Relaxed surfaces of KLaNa2Pd6B2 (P6/mmm)

Miller indices refer to the conventional cell with roughly a = 5.7 Å, c = 8.0 Å. A slab's termination, or an adsorbate's site, needn't be the most stable one. Unless it was free, the lattice is the bulk crystal's, which may come from another functional.

A (0001) slab with K2 beyond the crystal's formula (8 B, 6 K, 4 La, 8 Na and 24 Pd atoms), relaxed in r2SCAN:
50
Lattice="5.6692 0 0 0 9.8193 0 0 0 31.6867" pbc="T T F"
Na 0 6.477 7.877
Na 2.835 8.252 7.877
K 0 0.767 8.006
K 2.835 4.143 8.006
Pd 2.835 0.018 10.398
Pd 0 4.891 10.398
Pd 1.417 7.364 10.384
Pd 4.252 7.364 10.384
Pd 1.417 2.455 10.454
Pd 4.252 2.455 10.454
B 0 6.534 11.8
B 2.835 8.195 11.8
B 2.835 1.633 11.856
B 0 3.276 11.856
La 2.835 4.929 11.865
La 0 9.8 11.865
Pd 1.417 7.364 13.233
Pd 4.252 7.364 13.233
Pd 1.417 2.455 13.29
Pd 4.252 2.455 13.29
Pd 0 4.915 13.26
Pd 2.835 9.814 13.26
K 0 0 15.843
K 2.835 4.91 15.843
Na 0 6.545 15.824
Na 2.835 8.184 15.824
Na 2.835 1.635 15.863
Na 0 3.274 15.863
Pd 2.835 0.005 18.427
Pd 0 4.905 18.427
Pd 1.417 7.364 18.397
Pd 4.252 7.364 18.397
Pd 1.417 2.455 18.454
Pd 4.252 2.455 18.454
La 0 0.019 19.821
La 2.835 4.891 19.821
B 0 6.543 19.831
B 2.835 8.186 19.831
B 2.835 1.625 19.887
B 0 3.285 19.887
Pd 1.417 7.364 21.232
Pd 4.252 7.364 21.232
Pd 1.417 2.455 21.303
Pd 4.252 2.455 21.303
Pd 0 4.928 21.289
Pd 2.835 9.801 21.289
K 2.835 5.677 23.681
K 0 9.052 23.681
Na 2.835 1.568 23.809
Na 0 3.342 23.809

A (0001) slab with Na2 beyond the crystal's formula (8 B, 4 K, 4 La, 10 Na and 24 Pd atoms), relaxed in r2SCAN:
50
Lattice="5.6692 0 0 0 9.8193 0 0 0 31.6867" pbc="T T F"
K 2.835 3.703 7.842
Na 0 6.449 7.905
Na 2.835 8.386 7.855
Na 0 0.459 8.582
Pd 2.835 0.025 10.408
Pd 0 4.889 10.395
Pd 1.405 7.402 10.377
Pd 4.264 7.402 10.377
Pd 1.399 2.425 10.457
Pd 4.27 2.425 10.457
La 2.835 4.939 11.772
B 0 6.535 11.789
B 2.835 8.2 11.798
B 2.835 1.645 11.857
B 0 3.278 11.857
La 0 9.805 11.987
Pd 0 4.92 13.248
Pd 1.422 7.356 13.228
Pd 4.247 7.356 13.228
Pd 2.835 0 13.272
Pd 1.424 2.474 13.292
Pd 4.245 2.474 13.292
K 0 0 15.843
K 2.835 4.91 15.843
Na 0 6.543 15.821
Na 2.835 8.18 15.82
Na 2.835 1.639 15.867
Na 0 3.276 15.865
Pd 2.835 0 18.415
Pd 0 4.899 18.439
Pd 1.424 7.345 18.394
Pd 4.245 7.345 18.394
Pd 1.422 2.464 18.458
Pd 4.247 2.464 18.458
La 0 0.014 19.7
B 0 6.541 19.829
B 2.835 8.174 19.829
B 2.835 1.619 19.889
B 0 3.284 19.898
La 2.835 4.88 19.915
Pd 1.399 7.394 21.23
Pd 4.27 7.394 21.23
Pd 1.405 2.418 21.309
Pd 4.264 2.418 21.309
Pd 0 4.93 21.292
Pd 2.835 9.794 21.279
Na 0 9.361 23.105
Na 2.835 1.433 23.831
Na 0 3.371 23.781
K 2.835 6.116 23.845

A (0001) slab with K2Na2 beyond the crystal's formula (8 B, 6 K, 4 La, 10 Na and 24 Pd atoms), relaxed in r2SCAN:
52
Lattice="5.6692 0 0 0 9.8193 0 0 0 31.6867" pbc="T T F"
Na 0 3.197 7.817
Na 0 6.552 7.774
Na 2.835 8.295 7.798
K 0 0.154 8.311
K 2.835 4.685 8.272
Pd 2.835 0.002 10.404
Pd 1.414 2.45 10.415
Pd 4.255 2.45 10.415
Pd 0 4.901 10.375
Pd 1.419 7.368 10.37
Pd 4.25 7.368 10.37
B 2.835 1.632 11.824
B 0 3.271 11.814
B 0 6.548 11.786
B 2.835 8.184 11.79
La 2.835 4.919 11.936
La 0 9.809 11.951
Pd 0 4.909 13.237
Pd 1.419 7.364 13.233
Pd 4.25 7.364 13.233
Pd 1.416 2.455 13.263
Pd 4.253 2.455 13.263
Pd 2.835 9.814 13.259
K 0 0 15.843
Na 2.835 1.64 15.848
K 2.835 4.91 15.843
Na 0 6.544 15.829
Na 2.835 8.18 15.839
Na 0 3.275 15.858
Pd 2.835 0.005 18.428
Pd 0 4.91 18.45
Pd 1.416 7.364 18.424
Pd 4.253 7.364 18.424
Pd 1.419 2.456 18.454
Pd 4.25 2.456 18.454
La 0 0.011 19.735
La 2.835 4.901 19.751
B 2.835 1.635 19.897
B 0 3.272 19.901
B 0 6.548 19.873
B 2.835 8.188 19.862
Pd 1.419 2.451 21.317
Pd 4.25 2.451 21.317
Pd 0 4.918 21.312
Pd 1.414 7.37 21.272
Pd 4.255 7.37 21.272
Pd 2.835 9.817 21.283
K 2.835 5.135 23.414
K 0 9.665 23.375
Na 2.835 1.524 23.888
Na 0 3.267 23.913
Na 0 6.622 23.87

A (0001) slab with B2K3LaPd6 beyond the crystal's formula (8 B, 6 K, 4 La, 6 Na and 24 Pd atoms), relaxed in r2SCAN:
48
Lattice="5.6692 0 0 0 9.8193 0 0 0 31.6867" pbc="T T F"
Na 2.835 1.73 7.944
K 2.835 5.388 8.125
K 0 9.17 8.078
Pd 1.414 2.465 10.4
Pd 4.255 2.465 10.4
Pd 0 4.924 10.406
Pd 1.418 7.356 10.444
Pd 4.251 7.356 10.444
Pd 2.835 9.809 10.39
B 2.835 1.635 11.795
B 0 3.292 11.814
B 0 6.537 11.841
B 2.835 8.183 11.843
La 0 0.011 11.885
La 2.835 4.898 11.899
Pd 2.835 0.007 13.246
Pd 1.419 2.456 13.245
Pd 4.251 2.456 13.245
Pd 0 4.909 13.277
Pd 1.416 7.365 13.281
Pd 4.253 7.365 13.281
K 0 0 15.843
Na 2.835 1.633 15.834
Na 0 3.267 15.827
K 2.835 4.91 15.843
Na 0 6.552 15.86
Na 2.835 8.187 15.852
Pd 1.416 2.454 18.405
Pd 4.253 2.454 18.405
Pd 0 4.91 18.41
Pd 1.419 7.363 18.442
Pd 4.251 7.363 18.442
Pd 2.835 9.812 18.44
B 2.835 1.637 19.844
B 0 3.283 19.846
La 2.835 4.921 19.788
La 0 9.808 19.802
B 0 6.527 19.873
B 2.835 8.185 19.892
Pd 1.418 2.463 21.243
Pd 4.251 2.463 21.243
Pd 2.835 0.011 21.296
Pd 0 4.895 21.281
Pd 1.414 7.354 21.286
Pd 4.255 7.354 21.286
K 0 0.65 23.609
K 2.835 4.431 23.561
Na 2.835 8.089 23.743

A (0001) slab (8 B, 4 K, 4 La, 8 Na and 24 Pd atoms), relaxed in r2SCAN:
48
Lattice="5.6692 0 0 0 9.8193 0 0 0 31.6867" pbc="T T F"
Na 2.835 3.181 8.111
Na 2.835 6.639 8.111
K 0 0 8.228
Pd 2.835 0 10.413
Pd 1.402 2.415 10.442
Pd 4.267 2.415 10.442
Pd 0 4.91 10.355
Pd 1.402 7.405 10.442
Pd 4.267 7.405 10.442
La 2.835 4.91 11.741
B 2.835 1.624 11.843
B 0 3.293 11.821
B 0 6.526 11.821
B 2.835 8.195 11.843
La 0 0 11.998
Pd 0 4.91 13.242
Pd 2.835 0 13.289
Pd 1.422 2.47 13.266
Pd 4.247 2.47 13.266
Pd 1.422 7.349 13.266
Pd 4.247 7.349 13.266
K 0 0 15.843
Na 2.835 1.641 15.843
Na 0 3.271 15.843
K 2.835 4.91 15.843
Na 0 6.548 15.843
Na 2.835 8.178 15.843
Pd 2.835 0 18.398
Pd 1.422 2.47 18.421
Pd 4.247 2.47 18.421
Pd 0 4.91 18.445
Pd 1.422 7.349 18.421
Pd 4.247 7.349 18.421
La 0 0 19.689
B 2.835 1.624 19.844
B 2.835 8.195 19.844
B 0 3.293 19.865
La 2.835 4.91 19.946
B 0 6.526 19.865
Pd 1.402 2.415 21.244
Pd 4.267 2.415 21.244
Pd 1.402 7.405 21.244
Pd 4.267 7.405 21.244
Pd 2.835 0 21.273
Pd 0 4.91 21.332
K 0 0 23.459
Na 2.835 3.181 23.576
Na 2.835 6.639 23.576
